Relaxed point defects in RbSm2CuS4 (Cmcm)

Each is one defect in a periodic cell, named by the atoms that it adds and removes. Nearby atoms may have rearranged, and its site needn't be the most stable one. Unless it was free, the lattice is the bulk crystal's, which may come from another functional.

One interstitial Cu atom (Cu11Rb10S40Sm20, charge +1), loosely relaxed in r2SCAN:
81
Lattice="-10.0996 -6.9718 0 10.0996 -6.9718 0 0 0 13.9202" pbc="T T T"
S 2.016 -6.853 0.118
Sm -4.059 -8.856 0.842
Sm -1.999 -1.888 0.844
Sm -0.031 -8.849 0.877
Sm 4.069 -8.847 0.876
Cu 2.023 -4.666 0.863
Sm 2.018 -1.72 0.871
S -2.039 -10.6 1.55
S 2.019 -10.574 1.547
S -4.023 -3.632 1.549
S 0.07 -3.68 1.558
S 3.97 -3.678 1.559
Rb -0.007 -12.454 3.478
Cu -6.068 -9.291 3.476
Cu -2.033 -9.277 3.476
Cu 2.029 -9.273 3.479
Cu 6.07 -9.294 3.476
S -4.058 -8.055 3.457
S 8.094 -8.061 3.455
S -8.077 -8.037 3.49
S -0.011 -8.047 3.479
S 4.058 -8.045 3.481
Rb -6.055 -5.486 3.477
Rb -2.024 -5.509 3.478
Rb 6.071 -5.507 3.478
Cu 0.009 -2.306 3.475
Rb 2.016 -5.591 3.81
S -2.026 -10.607 5.392
S 2.02 -10.606 5.394
S -4.031 -3.639 5.393
S -0.004 -3.615 5.401
S 4.046 -3.612 5.403
Sm -0.008 -8.866 6.106
Sm 4.048 -8.867 6.107
Sm -4.027 -8.842 6.1
Sm -2.024 -1.873 6.098
Sm 2.017 -1.865 6.127
S -2.02 -6.968 6.937
S 6.063 -6.97 6.939
S -6.059 -6.972 6.955
S 2.019 -6.985 6.969
S 10.097 -6.971 6.956
Sm -2.021 -12.065 7.8
Sm 2.015 -12.066 7.807
Sm -4.036 -5.095 7.8
Sm -0.009 -5.088 7.782
Sm 4.044 -5.089 7.782
S -4.044 -10.314 8.511
S -0.005 -10.317 8.509
S 4.042 -10.318 8.51
S -2.015 -3.341 8.51
S 2.018 -3.348 8.522
Cu 0.001 -11.636 10.438
Rb -6.083 -8.459 10.443
Rb 2.013 -8.451 10.369
Rb 6.078 -8.453 10.394
Rb -2.031 -8.443 10.393
S -8.082 -5.895 10.439
S -4.057 -5.899 10.43
S -0.002 -5.923 10.389
S 4.052 -5.935 10.389
S 8.089 -5.903 10.43
Cu -6.071 -4.65 10.439
Cu -2.038 -4.669 10.415
Cu 2.036 -4.675 10.444
Cu 6.076 -4.666 10.413
Rb 0.02 -1.487 10.444
S -4.018 -10.301 12.334
S 0.002 -10.263 12.342
S 4.036 -10.264 12.344
S -2.037 -3.326 12.336
S 2.02 -3.437 12.447
Sm -0.132 -5.157 12.941
Sm 4.169 -5.157 12.943
Sm -1.979 -12.045 13.038
Sm 2.013 -11.999 13.032
Sm -4.07 -5.074 13.04
S 0.003 -13.921 13.908
S -2.066 -6.987 13.905
S 6.11 -6.984 13.906
S -6.066 -6.942 13.905

S in place of one Rb atom (Cu10Rb9S41Sm20, charge +1), relaxed in r2SCAN:
80
Lattice="-10.0996 -6.9718 0 10.0996 -6.9718 0 0 0 13.9202" pbc="T T T"
S -6.042 -6.921 0.01
S -2.012 -6.92 0.018
S 2.021 -6.917 0.007
Sm -1.999 -1.813 0.532
Sm -4.011 -8.823 0.831
Sm 4.016 -8.804 0.826
Sm 2.062 -1.812 0.765
Sm 0.004 -8.835 0.873
S -2.019 -10.567 1.547
S 2.022 -10.558 1.547
S 4.058 -3.602 1.528
S -4.01 -3.542 1.523
S -0.004 -3.481 1.542
S 7.801 -8.385 3.316
Cu 0.029 -2.064 3.426
Cu 5.661 -9.446 3.508
Cu -5.967 -9.304 3.479
Cu -1.969 -9.3 3.487
Cu 1.963 -9.284 3.491
S -7.967 -8.112 3.472
S -4.026 -8.04 3.484
S -0.014 -8.003 3.492
S 3.949 -8.001 3.49
Rb -6.16 -5.487 3.474
Rb 6.142 -5.489 3.462
Rb -2.033 -5.437 3.467
Rb 2.004 -5.422 3.461
S 9.195 -7.044 4.04
S -2.011 -10.598 5.41
S 2.01 -10.597 5.417
S -4.059 -3.619 5.437
S 0.008 -3.555 5.384
S 4.059 -3.625 5.416
Sm 0.003 -8.864 6.11
Sm -4.015 -8.85 6.137
Sm -1.985 -1.808 6.144
Sm 4.005 -8.846 6.156
Sm 2.044 -1.846 6.189
S 6.083 -6.957 6.926
S -6.046 -6.965 6.971
S -2.016 -6.957 6.965
S 2.021 -6.952 6.971
S 0.067 -0.089 7.298
Sm -1.987 -12.057 7.816
Sm 2.017 -12.055 7.824
Sm -4.051 -5.092 7.813
Sm 0.004 -5.096 7.788
Sm 4.064 -5.097 7.809
S -4.025 -10.306 8.518
S 0.008 -10.283 8.521
S 4.051 -10.291 8.533
S 2.037 -3.359 8.517
S -2.01 -3.333 8.486
Rb -6.067 -8.411 10.412
Rb -2.019 -8.426 10.421
Rb 2.034 -8.427 10.43
Rb 6.082 -8.411 10.387
S -4.042 -5.878 10.443
S 0.013 -5.888 10.434
S 4.062 -5.89 10.44
Cu -2.01 -4.684 10.385
Cu 2.041 -4.672 10.44
Cu -6.062 -4.632 10.449
Cu 6.074 -4.638 10.443
Rb 0.027 -1.434 10.425
Cu 0.002 -11.582 10.455
S 8.091 -5.852 10.458
S -8.074 -5.837 10.47
S -4.041 -10.262 12.35
S -2.009 -3.359 12.276
S 2.024 -3.326 12.348
S 4.065 -10.265 12.359
S 0.01 -10.246 12.367
Sm 0.022 -5.107 13.044
Sm 4.062 -5.066 13.047
Sm -2.004 -11.995 13.064
Sm 2.025 -12.005 13.079
Sm -4.056 -5.09 13.055
S -10.082 -6.963 13.813
S 6.069 -6.922 13.915

S in place of one Rb atom (Cu10Rb9S41Sm20, charge -1), relaxed in r2SCAN:
80
Lattice="-10.0996 -6.9718 0 10.0996 -6.9718 0 0 0 13.9202" pbc="T T T"
Sm 1.962 -1.843 0.633
Sm -2.052 -1.858 0.833
Sm -0.013 -8.852 0.888
Sm -4.048 -8.815 0.854
Sm 4.009 -8.839 0.86
S -2.046 -10.566 1.545
S 2.002 -10.579 1.547
S -4.073 -3.631 1.534
S -0.013 -3.645 1.457
S 3.984 -3.563 1.539
S -8.002 -8.268 3.345
S 8.046 -8.043 3.43
Cu -0.241 -2.463 3.387
Cu -5.818 -9.342 3.49
Cu -1.972 -9.284 3.485
Cu 2.006 -9.263 3.47
Cu 6.042 -9.267 3.453
S -3.984 -8.001 3.483
S 0.005 -7.985 3.474
S 4.036 -8.004 3.465
Rb -6.155 -5.494 3.476
Rb -2.036 -5.465 3.464
Rb 6.15 -5.482 3.476
Rb 2.028 -5.446 3.467
S -8.994 -6.789 4.437
S -2.008 -10.587 5.414
S 2.034 -10.519 5.421
S -4.031 -3.594 5.393
S 0 -3.589 5.381
S 4.039 -3.607 5.411
Sm -4.022 -8.844 6.117
Sm 0.002 -8.838 6.081
Sm 4.05 -8.815 6.094
Sm -1.992 -1.793 6.074
Sm 1.995 -1.77 6.097
S -2.023 -6.941 6.944
S -6.025 -6.978 7.004
S 2.025 -6.938 6.952
S 6.052 -6.932 6.95
S -0.097 -0.088 7.398
Sm 1.988 -12.085 7.745
Sm -2.023 -12.046 7.826
Sm -4.054 -5.065 7.788
Sm -0.01 -5.075 7.779
Sm 4.033 -5.07 7.801
S -4.063 -10.282 8.528
S 0.002 -10.287 8.499
S 4.02 -10.307 8.493
S -2.029 -3.33 8.484
S 2.005 -3.325 8.494
Cu -0.012 -11.585 10.444
Rb -6.09 -8.409 10.406
Rb -2.045 -8.436 10.427
Rb 2.016 -8.442 10.408
Rb 6.061 -8.42 10.395
S -4.053 -5.884 10.418
S -0.023 -5.909 10.395
S 4.019 -5.89 10.435
S -8.093 -5.848 10.427
Cu 1.992 -4.674 10.389
Cu -6.07 -4.64 10.436
Cu -2.037 -4.648 10.411
Cu 6.023 -4.632 10.448
S 8.05 -5.834 10.469
Rb -0.031 -1.443 10.452
S 4.032 -10.272 12.347
S 2.002 -3.359 12.296
S -2.042 -3.333 12.333
S -4.079 -10.281 12.37
S -0.021 -10.265 12.368
Sm 2 -12.02 13.048
Sm -4.066 -5.072 13.035
Sm -0.039 -5.126 13.016
Sm -2.039 -12.029 13.082
Sm 4.033 -5.098 13.058
S 10.075 -6.984 13.803
S -6.088 -6.953 13.877
S -2.046 -6.954 13.896
S 2.004 -6.953 13.902
S 6.037 -6.945 13.912

S in place of one Sm atom (Cu10Rb10S41Sm19, charge +1), loosely relaxed in r2SCAN:
80
Lattice="-10.0996 -6.9718 0 10.0996 -6.9718 0 0 0 13.9202" pbc="T T T"
S 0.001 -0.007 0.03
S -6.075 -6.951 0.062
S 6.072 -6.95 0.061
S 0 -9.374 0.832
Sm -3.999 -8.712 0.798
Sm 3.998 -8.711 0.797
Sm -2.029 -1.924 0.877
Sm 2.027 -1.926 0.877
S -1.68 -10.448 1.5
S 1.679 -10.449 1.497
S -4.133 -3.598 1.545
S 4.13 -3.599 1.546
S -0.002 -3.645 1.57
S -0.002 -8.126 3.357
Rb -2.011 -5.521 3.437
Rb 2.01 -5.522 3.437
Cu -6.075 -9.301 3.483
Cu -2.034 -9.258 3.491
Cu 2.029 -9.257 3.499
Cu 6.075 -9.3 3.483
S -4.03 -8.074 3.463
S 4.027 -8.076 3.463
S -8.069 -8.049 3.485
S 8.069 -8.048 3.485
Rb -6.043 -5.515 3.509
Rb 6.041 -5.515 3.509
Cu 0 -2.301 3.485
Rb -0.001 -12.53 3.574
S -2.03 -10.607 5.382
S 2.027 -10.61 5.382
S -4.039 -3.638 5.406
S 0 -3.638 5.403
S 4.039 -3.639 5.406
Sm 0 -8.822 6.043
Sm -4.057 -8.839 6.108
Sm 4.055 -8.841 6.109
Sm -2.016 -1.893 6.107
Sm 2.018 -1.893 6.107
S -2.015 -6.975 6.934
S 2.013 -6.976 6.935
S 0 -13.936 6.968
S -6.064 -6.97 6.967
S 6.06 -6.969 6.964
Sm -2.041 -12.053 7.753
Sm 2.036 -12.053 7.754
Sm -4.036 -5.094 7.817
Sm -0.002 -5.103 7.825
Sm 4.03 -5.093 7.819
S -4.033 -10.303 8.509
S -0.002 -10.303 8.501
S 4.029 -10.302 8.509
S -2.022 -3.343 8.517
S 2.018 -3.343 8.517
Cu -0.002 -11.681 10.387
Rb -6.063 -8.447 10.444
Rb 6.06 -8.448 10.443
S -4.066 -5.879 10.439
S -0.001 -5.89 10.448
S 4.065 -5.879 10.44
S -8.105 -5.838 10.441
S 8.105 -5.842 10.44
Cu -2.033 -4.662 10.444
Cu 2.032 -4.662 10.444
Cu -6.073 -4.634 10.443
Cu 6.072 -4.632 10.443
Rb 0 -1.504 10.443
Rb -2.017 -8.426 10.483
Rb 2.014 -8.426 10.484
S -3.969 -10.31 12.402
S 3.97 -10.312 12.403
S -1.999 -3.338 12.374
S 2.001 -3.336 12.372
S 0.002 -10.35 12.528
Sm -2.056 -12.187 13.04
Sm 2.056 -12.187 13.042
Sm 0.002 -5.199 13.113
Sm -4.025 -5.049 13.061
Sm 4.024 -5.049 13.059
S -2.128 -6.892 13.89
S 2.128 -6.892 13.894

S in place of one Sm atom (Cu10Rb10S41Sm19, charge -1), relaxed in r2SCAN:
80
Lattice="-10.0996 -6.9718 0 10.0996 -6.9718 0 0 0 13.9202" pbc="T T T"
S -6.096 -6.935 0.024
Sm -3.897 -8.833 0.822
Sm 3.852 -8.731 0.796
Sm -2.099 -1.857 0.806
Sm 2.027 -1.854 0.811
S 0.922 -9.128 1.543
S -4.149 -3.563 1.531
S -0.03 -3.59 1.533
S 4.044 -3.568 1.53
S -2.144 -10.715 1.609
S 2.117 -10.855 1.672
Rb -2.018 -5.512 3.348
S -0.029 -8.25 3.358
Rb 1.991 -5.503 3.366
Rb -0.08 -12.487 3.475
Cu -2.078 -9.363 3.464
Cu -6.073 -9.27 3.467
Cu 6.07 -9.299 3.479
S -4.012 -8.061 3.492
S 4.031 -8.05 3.488
S 8.056 -8.051 3.467
S -8.089 -8.02 3.466
Rb 6.005 -5.51 3.46
Cu -0.003 -2.29 3.475
Cu 2.118 -9.318 3.573
Rb -5.983 -5.557 3.56
S -2.026 -10.625 5.44
S 2.015 -10.619 5.419
S -4.044 -3.64 5.405
S -0.009 -3.65 5.375
S 4.026 -3.641 5.38
Sm -4.05 -8.864 6.086
Sm 4.061 -8.84 6.129
Sm -2.022 -1.88 6.071
Sm 2.016 -1.882 6.06
Sm -0.017 -8.895 6.17
S -6.061 -6.969 6.937
S -2.007 -6.975 6.9
S 2.002 -6.981 6.926
S -0.007 -0.008 6.938
S 6.046 -6.976 6.953
Sm 2.012 -12.098 7.812
Sm -4.045 -5.1 7.824
Sm -0.008 -5.088 7.811
Sm 4.028 -5.078 7.809
Sm -2.034 -12.094 7.858
S -4.037 -10.3 8.499
S 0.007 -10.313 8.519
S 4.019 -10.312 8.508
S -2.04 -3.332 8.489
S 2.007 -3.322 8.48
Rb -6.046 -8.455 10.432
S -8.074 -5.956 10.375
S -4.059 -5.881 10.431
S -0.016 -5.856 10.42
S 4.036 -5.853 10.407
S 8.064 -5.903 10.448
Cu -6.081 -4.647 10.434
Cu -2.049 -4.638 10.428
Cu 2.013 -4.62 10.421
Cu 6.074 -4.64 10.432
Rb -0.041 -1.492 10.437
Cu -0.003 -11.641 10.453
Rb -1.976 -8.423 10.525
Rb 1.981 -8.407 10.515
Rb 6.019 -8.431 10.475
S -3.982 -10.236 12.318
S 1.986 -3.284 12.332
S 0.023 -10.376 12.377
S 3.942 -10.296 12.366
S -2.051 -3.323 12.351
Sm 1.958 -12.134 12.951
Sm 4.063 -4.991 13.037
Sm -2.007 -12.005 13.142
Sm -0.022 -5.154 13.101
Sm -4.081 -5.071 13.093
S 2.151 -6.745 13.744
S 5.992 -6.98 13.903
S 10.067 -6.99 13.899
S -2.137 -6.824 13.916

S in place of one Sm atom (Cu10Rb10S41Sm19, charge -3), relaxed in r2SCAN:
80
Lattice="-10.0996 -6.9718 0 10.0996 -6.9718 0 0 0 13.9202" pbc="T T T"
S 6.036 -6.961 0.02
S -0.031 -0.032 0.001
Sm 3.772 -8.843 0.826
Sm -2.103 -1.874 0.825
Sm 2.02 -1.872 0.832
Sm -3.906 -8.849 0.866
S 1.346 -7.211 0.94
S -4.13 -3.577 1.54
S 2.091 -10.758 1.611
S -2.119 -10.683 1.603
S -0.034 -3.606 1.561
S 4.014 -3.631 1.578
Rb -0.031 -12.429 3.399
Rb -2.012 -5.549 3.381
Cu 1.963 -9.372 3.49
Cu -6.072 -9.288 3.49
Cu -1.98 -9.321 3.482
Cu 6.038 -9.278 3.488
S -8.102 -8.051 3.496
S -4.045 -8.067 3.509
S -0.013 -8.087 3.544
S 3.995 -8.077 3.497
S 8.058 -8.05 3.487
Rb -6.043 -5.531 3.466
Rb 6.01 -5.527 3.466
Cu -0.02 -2.309 3.496
Rb 1.985 -5.503 3.624
S -2.064 -10.663 5.428
S 2.016 -10.678 5.434
S -4.044 -3.671 5.398
S -0.033 -3.643 5.429
S 4.023 -3.639 5.429
Sm -0.021 -8.883 6.029
Sm -4.03 -8.876 6.098
Sm 4.006 -8.898 6.069
Sm -2.056 -1.89 6.092
Sm 2 -1.881 6.103
S -6.069 -7.01 6.971
S -2.04 -6.998 7
S 2.011 -6.996 6.991
S 6.016 -7.006 6.967
S -0.027 -0.043 6.974
Sm -4.058 -5.129 7.829
Sm 4.024 -5.115 7.84
Sm -2.043 -12.111 7.863
Sm 1.989 -12.117 7.857
Sm -0.026 -5.124 7.857
S -0.037 -10.377 8.5
S 4.032 -10.354 8.502
S -4.053 -10.322 8.524
S -2.05 -3.346 8.518
S 1.998 -3.344 8.516
Rb 1.959 -8.528 10.238
S -8.09 -5.965 10.44
S -4.058 -5.92 10.435
S 4.044 -5.89 10.437
Cu -6.101 -4.711 10.433
Cu -2.051 -4.683 10.44
Cu 2.019 -4.666 10.439
Cu 6.075 -4.679 10.438
Cu -0.016 -11.664 10.455
Rb -6.076 -8.465 10.483
Rb 6.023 -8.474 10.513
Rb -1.986 -8.449 10.489
S -0.018 -5.889 10.457
S 8.052 -5.949 10.46
Rb -0.026 -1.516 10.51
S 0.003 -10.351 12.33
S -3.986 -10.251 12.321
S 3.975 -10.312 12.321
S -2 -3.403 12.397
S 1.986 -3.386 12.402
S 2.317 -7.059 13
Sm 1.97 -12.011 13.134
Sm -4.099 -5.085 13.091
Sm 4.148 -4.991 13.096
Sm -1.967 -11.982 13.152
Sm -0.001 -5.311 13.216
S -6.093 -7.019 13.902
S -2.218 -6.87 13.892

S in place of one Sm atom (Cu10Rb10S41Sm19, charge -2, atomic moments summing to 0.8 μB), loosely relaxed in r2SCAN:
80
Lattice="-10.0996 -6.9718 0 10.0996 -6.9718 0 0 0 13.9202" pbc="T T T"
Sm 3.825 -8.872 0.786
Sm -3.9 -8.828 0.817
Sm -2.091 -1.847 0.801
Sm 2.037 -1.848 0.808
S 2.508 -11.29 1.521
S 1.262 -9.663 1.5
S -4.083 -3.58 1.543
S -0.026 -3.58 1.538
S 4.042 -3.566 1.543
S -2.132 -10.671 1.604
Rb -0.007 -12.389 3.369
Rb -2.07 -5.452 3.37
Rb 1.988 -5.475 3.364
Cu -6.074 -9.261 3.478
Cu -1.999 -9.273 3.466
Cu 6.06 -9.261 3.471
S -4.024 -8.069 3.493
S 4.004 -8.063 3.467
S -8.089 -8.014 3.473
S 8.072 -8.015 3.463
Rb 6.008 -5.495 3.451
Cu -0.003 -2.283 3.477
Cu 1.862 -9.002 3.568
S -0.137 -7.942 3.636
Rb -5.927 -5.584 3.765
S -2.044 -10.622 5.436
S 1.985 -10.53 5.36
S -4.038 -3.585 5.422
S -0.021 -3.631 5.391
S 4.011 -3.638 5.396
Sm -4.056 -8.865 6.089
Sm 4.027 -8.805 6.106
Sm 2.002 -1.87 6.071
Sm -2.021 -1.841 6.07
Sm -0.073 -8.819 6.156
S -0.017 -13.924 6.917
S -6.07 -6.959 6.931
S 6.033 -6.956 6.95
S -2.066 -6.962 7.004
S 2.004 -6.961 7.001
Sm 1.987 -12.047 7.751
Sm -4.059 -5.079 7.828
Sm -0.021 -5.079 7.827
Sm 4.013 -5.078 7.831
Sm -2.04 -12.074 7.855
S -4.05 -10.294 8.511
S -0.013 -10.32 8.533
S 3.998 -10.288 8.48
S -2.044 -3.309 8.494
S 1.995 -3.312 8.499
S -8.074 -5.99 10.282
Cu -0.01 -11.667 10.421
S -4.058 -5.879 10.419
S -0.031 -5.857 10.438
S 4.022 -5.856 10.428
S 8.05 -5.92 10.442
Cu -6.091 -4.67 10.368
Cu -2.054 -4.626 10.429
Cu 1.994 -4.628 10.434
Cu 6.073 -4.648 10.433
Rb -6.042 -8.464 10.462
Rb -1.995 -8.428 10.532
Rb 1.962 -8.405 10.507
Rb 6.013 -8.43 10.467
Rb -0.043 -1.497 10.456
S 0.017 -10.407 12.329
S -4.003 -10.267 12.331
S 3.957 -10.304 12.278
S -2.044 -3.331 12.36
S 1.982 -3.312 12.354
Sm 1.969 -12.164 12.864
Sm -2.013 -12.001 13.147
Sm -0.013 -5.187 13.142
Sm -4.084 -5.073 13.084
Sm 4.045 -5.047 13.083
S -6.066 -7.021 13.812
S 6 -6.993 13.901
S -2.151 -6.828 13.89
S 2.127 -6.778 13.863
S -0.027 -0.026 13.865

Rb in place of one S atom (Cu10Rb11S39Sm20, charge +1), loosely relaxed in r2SCAN:
80
Lattice="-10.0996 -6.9718 0 10.0996 -6.9718 0 0 0 13.9202" pbc="T T T"
S 2.03 -7.004 0.002
Sm -0.003 -8.941 0.649
Sm -4.055 -8.884 0.883
Sm 4.052 -8.884 0.884
Sm -2.018 -1.909 0.856
Sm 2.012 -1.91 0.858
S -1.995 -10.649 1.511
S 1.99 -10.646 1.512
S -0.004 -3.672 1.541
S -4.043 -3.662 1.566
S 4.039 -3.66 1.565
S -0.004 -7.991 3.206
Cu -2.04 -9.319 3.408
Cu 2.034 -9.318 3.412
Rb -0.003 -12.506 3.495
Cu -6.067 -9.308 3.488
Cu 6.064 -9.308 3.489
S -8.09 -8.088 3.471
S -4.033 -8.074 3.489
S 4.029 -8.076 3.488
S 8.086 -8.088 3.47
Rb -6.102 -5.517 3.498
Rb -2.061 -5.48 3.46
Rb 2.057 -5.48 3.46
Rb 6.097 -5.518 3.496
Cu -0.002 -2.37 3.478
S -4.08 -3.669 5.405
S -0.004 -3.72 5.383
S 4.079 -3.67 5.403
S -1.911 -10.527 5.459
S 1.898 -10.522 5.463
Sm -0.007 -8.579 5.672
Sm -4.029 -8.859 6.124
Sm 4.026 -8.861 6.121
Sm -2 -1.906 6.097
Sm 2 -1.91 6.096
S -6.077 -7.035 6.94
S 6.067 -7.033 6.945
S 0 -0.085 6.894
S -2.006 -6.974 6.981
S 2.001 -6.971 6.968
Sm -2.047 -12.235 7.745
Sm 2.044 -12.236 7.752
Sm -4.096 -5.076 7.805
Sm -0.002 -5.06 7.807
Sm 4.085 -5.074 7.803
S -3.894 -10.29 8.532
S 3.885 -10.286 8.535
S -2.045 -3.362 8.525
S 2.037 -3.359 8.526
Rb 0.023 -9.054 8.88
Cu -0.004 -11.948 10.409
Rb -6.073 -8.48 10.431
Rb 6.068 -8.48 10.431
S 0 -6.007 10.432
S -8.054 -5.928 10.402
S 8.051 -5.929 10.4
S -4.093 -5.841 10.429
S 4.091 -5.839 10.429
Cu -2.002 -4.702 10.436
Cu 2.002 -4.7 10.436
Cu -6.081 -4.635 10.442
Cu 6.08 -4.635 10.442
Rb -0.003 -1.516 10.43
Rb -2.338 -8.313 10.85
Rb 2.34 -8.304 10.873
S 0 -10.356 12.15
S -4.064 -10.367 12.41
S 4.062 -10.371 12.413
S -2.012 -3.378 12.359
S 2.01 -3.375 12.359
Sm -2.035 -12.14 13.034
Sm 2.031 -12.141 13.036
Sm -4.035 -5.119 13.09
Sm 0 -5.11 13.066
Sm 4.033 -5.116 13.09
S -6.058 -7.016 13.906
S -2.033 -7.008 13.911
S 6.053 -7.016 13.901
S -0.002 -0.031 13.904

Rb in place of one S atom (Cu10Rb11S39Sm20, charge +3), loosely relaxed in r2SCAN:
80
Lattice="-10.0996 -6.9718 0 10.0996 -6.9718 0 0 0 13.9202" pbc="T T T"
S 0 -13.933 0.021
S -6.052 -6.945 0.03
S 6.052 -6.943 0.031
S -1.975 -6.903 0.085
S 1.977 -6.906 0.089
Sm 0 -8.876 0.249
Sm -4.02 -8.803 0.816
Sm 4.022 -8.804 0.815
Sm -2.017 -1.881 0.861
Sm 2.016 -1.881 0.861
S -1.86 -10.446 1.531
S 1.862 -10.446 1.53
S -4.1 -3.59 1.543
S 4.099 -3.589 1.543
S -0.001 -3.652 1.574
Rb 0 -12.467 3.48
Cu -2.593 -9.645 3.48
Cu 2.593 -9.646 3.48
Cu -6.062 -9.257 3.479
Cu 6.062 -9.257 3.48
S -8.084 -8.055 3.479
S 8.085 -8.056 3.48
S -4.058 -7.995 3.48
S 4.058 -7.994 3.48
Rb 0.001 -7.838 3.481
Rb -6.092 -5.54 3.481
Rb 6.093 -5.54 3.478
Rb -2.187 -5.272 3.479
Rb 2.188 -5.271 3.479
Cu 0 -2.3 3.48
S -1.861 -10.448 5.429
S 1.86 -10.446 5.429
S 0.001 -3.653 5.386
S -4.098 -3.59 5.415
S 4.1 -3.59 5.416
Sm -4.018 -8.806 6.145
Sm 4.022 -8.804 6.144
Sm -2.015 -1.881 6.098
Sm 2.017 -1.878 6.099
Sm 0 -8.876 6.71
S -0.002 -13.93 6.939
S -6.049 -6.945 6.928
S -1.976 -6.903 6.871
S 1.977 -6.905 6.875
S 6.051 -6.946 6.929
Sm -2.061 -12.147 7.823
Sm 2.057 -12.149 7.824
Sm 4.047 -5.05 7.827
Sm -4.046 -5.05 7.827
Sm -0.002 -5.002 7.842
S -3.993 -10.312 8.512
S 3.992 -10.314 8.51
S -2.039 -3.308 8.524
S 2.039 -3.309 8.523
S -0.002 -10.441 8.713
Cu 0 -11.911 10.439
Rb -6.013 -8.473 10.44
Rb 6.013 -8.472 10.438
Rb -2.078 -8.41 10.441
Rb 2.078 -8.41 10.439
S -8.03 -5.98 10.44
S 8.03 -5.98 10.44
S -4.045 -5.874 10.439
S 0 -5.911 10.44
S 4.046 -5.875 10.44
Cu -2.015 -4.653 10.44
Cu 2.017 -4.654 10.44
Cu -6.071 -4.649 10.44
Cu 6.071 -4.648 10.441
Rb 0 -1.511 10.439
S 0.001 -10.439 12.165
S -3.991 -10.313 12.37
S 3.994 -10.313 12.368
S -2.038 -3.308 12.356
S 2.039 -3.308 12.355
Sm 0.001 -5.002 13.038
Sm -2.056 -12.148 13.056
Sm 2.058 -12.146 13.056
Sm -4.045 -5.051 13.053
Sm 4.046 -5.05 13.052

Rb in place of one S atom (Cu10Rb11S39Sm20, charge +2, atomic moments summing to 0.5 μB), relaxed in r2SCAN:
80
Lattice="-10.0996 -6.9718 0 10.0996 -6.9718 0 0 0 13.9202" pbc="T T T"
S 2.031 -6.999 0.002
Sm -0.002 -8.92 0.661
Sm -2.016 -1.909 0.846
Sm 2.011 -1.907 0.846
Sm -4.057 -8.881 0.877
Sm 4.051 -8.881 0.878
S -1.993 -10.64 1.511
S 1.988 -10.64 1.513
S -0.003 -3.664 1.543
S -4.044 -3.655 1.564
S 4.037 -3.654 1.564
S -0.004 -7.979 3.212
Cu -2.03 -9.314 3.408
Cu 2.022 -9.314 3.412
Rb -2.066 -5.479 3.44
Rb 2.061 -5.48 3.441
Rb -0.002 -12.506 3.469
Cu -6.065 -9.308 3.487
Cu 6.061 -9.309 3.487
S -8.087 -8.084 3.47
S -4.029 -8.079 3.49
S 4.024 -8.081 3.49
S 8.083 -8.085 3.47
Rb -6.096 -5.519 3.482
Rb 6.09 -5.52 3.479
Cu -0.002 -2.36 3.475
S -4.09 -3.66 5.411
S -0.002 -3.706 5.386
S 4.085 -3.661 5.409
S -1.884 -10.527 5.462
S 1.875 -10.523 5.466
Sm -0.005 -8.559 5.673
Sm -4.008 -8.87 6.109
Sm 4.003 -8.869 6.108
Sm -2.016 -1.943 6.067
Sm 2.014 -1.942 6.066
S -6.06 -7.024 6.941
S 6.055 -7.025 6.944
S -0.003 -0.079 6.896
S -1.999 -6.983 6.989
S 1.993 -6.976 6.977
Sm -2.069 -12.254 7.725
Sm 2.063 -12.257 7.727
Sm -4.077 -5.075 7.824
Sm -0.004 -5.058 7.831
Sm 4.07 -5.076 7.823
S -3.897 -10.313 8.514
S 3.886 -10.312 8.516
S -2.043 -3.359 8.519
S 2.037 -3.359 8.519
Rb 0.021 -9.073 8.904
Rb -6.071 -8.484 10.436
Rb 6.067 -8.482 10.436
S 0 -6.006 10.433
S -8.062 -5.921 10.383
S 8.06 -5.919 10.382
S -4.096 -5.842 10.432
S 4.094 -5.84 10.433
Cu -2.007 -4.699 10.434
Cu 2.005 -4.698 10.433
Cu -6.083 -4.633 10.44
Cu 6.082 -4.632 10.44
Rb -0.003 -1.528 10.44
Cu -0.001 -11.979 10.516
Rb -2.342 -8.305 10.861
Rb 2.345 -8.298 10.885
S -0.001 -10.35 12.184
S -4.062 -10.368 12.408
S 4.064 -10.372 12.409
S -2.013 -3.378 12.356
S 2.011 -3.378 12.356
Sm -2.05 -12.133 13.057
Sm 2.046 -12.132 13.058
Sm -4.031 -5.117 13.097
Sm -0.002 -5.106 13.072
Sm 4.031 -5.113 13.097
S -6.059 -7.013 13.895
S -2.034 -7.006 13.914
S 6.055 -7.015 13.895
S -0.002 -0.023 13.893
